Relaxed crystal structures

Cs2Ca2TeO6 (C2/m), relaxed in r2SCAN:
{"group": "C2/m", "cell": {"a": 5.938, "b": 10.063, "c": 7.194, "beta": 107.25}, "sites": [["Cs", "4g", 0, 0.1706, 0], ["Ca", "4h", 0, 0.3353, 0.5], ["Te", "2c", 0, 0, 0.5], ["O", "4i", 0.2202, 0, 0.3438], ["O", "8j", 0.1941, 0.1415, 0.6564]]}

Cs3TeI (R3c), relaxed in r2SCAN:
{"group": "R3c", "cell": {"a": 9.724, "c": 25.231}, "sites": [["Te", "6a", 0, 0, 0], ["I", "6a", 0, 0, 0.2885], ["Cs", "18b", 0.0528, 0.3703, 0.0645]]}

CsRbTe (Pnma), relaxed in r2SCAN:
{"group": "Pnma", "cell": {"a": 9.428, "b": 5.758, "c": 10.967}, "sites": [["Te", "4c", 0.2617, 0.25, 0.1101], ["Rb", "4c", 0.1491, 0.25, 0.4254], ["Cs", "4c", 0.0237, 0.25, 0.8177]]}

CsRbTe (Pnma), relaxed in r2SCAN:
{"group": "Pnma", "cell": {"a": 9.096, "b": 5.732, "c": 11.643}, "sites": [["Te", "4c", 0.2309, 0.25, 0.1152], ["Cs", "4c", 0.1491, 0.25, 0.4283], ["Rb", "4c", 0.0285, 0.25, 0.833]]}

CsRb3Te2 (P21/m), relaxed in r2SCAN:
{"group": "P2_1/m", "cell": {"a": 9.261, "b": 5.659, "c": 11.017, "beta": 90.65}, "sites": [["Te", "2e", 0.2607, 0.25, 0.1167], ["Te", "2e", 0.7498, 0.25, 0.3903], ["Rb", "2e", 0.1485, 0.25, 0.427], ["Rb", "2e", 0.6493, 0.25, 0.0728], ["Cs", "2e", 0.0275, 0.25, 0.8172], ["Rb", "2e", 0.5265, 0.25, 0.6742]]}

CsKTe (Pnma), relaxed in r2SCAN:
{"group": "Pnma", "cell": {"a": 9.417, "b": 5.701, "c": 10.359}, "sites": [["Te", "4c", 0.2749, 0.25, 0.1044], ["K", "4c", 0.1485, 0.25, 0.4229], ["Cs", "4c", 0.0146, 0.25, 0.8129]]}
